Relaxed structures from a DFT study of gaseous InH2(NH2); name: amidodihydridoindium

They can include metastable forms and fragments. An ion may have rearranged or come apart. Learned potentials proposed many of the starting structures.

The neutral form of InH2(NH2) (4 H, 1 In and 1 N atoms, singlet), relaxed in ωB97X-D3(BJ):
6
pbc="F F F"
In 0.787 -0.148 -0.507
H 0.845 -1.633 -1.352
H 1.949 1.104 -0.442
N -0.877 0.164 0.569
H -1.054 0.992 1.112
H -1.649 -0.479 0.619

The cation of InH2(NH2) (4 H, 1 In and 1 N atoms, charge +1, doublet), relaxed in ωB97X-D3(BJ):
6
pbc="F F F"
In 1.06 -0.202 -0.666
H 0.725 -1.704 -1.31
H 1.892 1.206 -0.334
N -0.893 0.171 0.56
H -1.096 1.002 1.122
H -1.687 -0.472 0.628

The anion of InH2(NH2) (4 H, 1 In and 1 N atoms, charge -1, doublet), relaxed in ωB97X-D3(BJ):
6
pbc="F F F"
In 0.44 0.12 -0.911
H 0.831 -1.548 -1.426
H 1.894 1.104 -0.57
N -0.668 -0.024 0.919
H -0.971 0.898 1.22
H -1.525 -0.551 0.769
